Relaxed crystal structures

MgRh6As4 (P-6m2), relaxed in r2SCAN:
{"group": "P-6m2", "cell": {"a": 7.288, "c": 3.626}, "sites": [["Mg", "1a", 0, 0, 0], ["Rh", "3j", 0.5346, 0.4654, 0], ["Rh", "3k", 0.1937, 0.8063, 0.5], ["As", "1c", "1/3", "2/3", 0], ["As", "3k", 0.8134, 0.1866, 0.5]]}

Rh6Ir4Ge (C2/m), relaxed in r2SCAN:
{"group": "C2/m", "cell": {"a": 13.756, "b": 3.832, "c": 6.019, "beta": 104.65}, "sites": [["Ge", "2a", 0, 0, 0], ["Rh", "4i", 0.0928, 0, 0.4576], ["Ir", "4i", 0.1818, 0, 0.915], ["Ir", "4i", 0.2745, 0, 0.3602], ["Rh", "4i", 0.3603, 0, 0.8112], ["Rh", "4i", 0.4558, 0, 0.2691]]}

Rh6IrPt4 (C2/m), relaxed in r2SCAN:
{"group": "C2/m", "cell": {"a": 13.906, "b": 3.845, "c": 6.106, "beta": 105.02}, "sites": [["Ir", "2a", 0, 0, 0], ["Rh", "4i", 0.0864, 0, 0.4442], ["Pt", "4i", 0.1791, 0, 0.9041], ["Pt", "4i", 0.2746, 0, 0.3692], ["Rh", "4i", 0.3679, 0, 0.8248], ["Rh", "4i", 0.4579, 0, 0.2744]]}

Rh6Ir4Pt (C2/m), relaxed in r2SCAN:
{"group": "C2/m", "cell": {"a": 13.802, "b": 3.825, "c": 6.059, "beta": 105.2}, "sites": [["Pt", "2a", 0, 0, 0], ["Rh", "4i", 0.093, 0, 0.4621], ["Ir", "4i", 0.1832, 0, 0.9099], ["Ir", "4i", 0.272, 0, 0.3609], ["Rh", "4i", 0.3616, 0, 0.8138], ["Rh", "4i", 0.4534, 0, 0.2748]]}

OsRh6Ir4 (C2/m), relaxed in r2SCAN:
{"group": "C2/m", "cell": {"a": 13.77, "b": 3.816, "c": 6.034, "beta": 105.22}, "sites": [["Os", "2a", 0, 0, 0], ["Rh", "4i", 0.0921, 0, 0.4498], ["Ir", "4i", 0.1818, 0, 0.9151], ["Ir", "4i", 0.2757, 0, 0.3652], ["Rh", "4i", 0.3656, 0, 0.8197], ["Rh", "4i", 0.4548, 0, 0.2701]]}

ReRh6Ir4 (C2/m), relaxed in r2SCAN:
{"group": "C2/m", "cell": {"a": 13.784, "b": 3.818, "c": 6.051, "beta": 105.23}, "sites": [["Re", "2a", 0, 0, 0], ["Rh", "4i", 0.0908, 0, 0.4462], ["Rh", "4i", 0.1806, 0, 0.9117], ["Rh", "4i", 0.2752, 0, 0.3674], ["Ir", "4i", 0.3657, 0, 0.8202], ["Ir", "4i", 0.4554, 0, 0.2683]]}
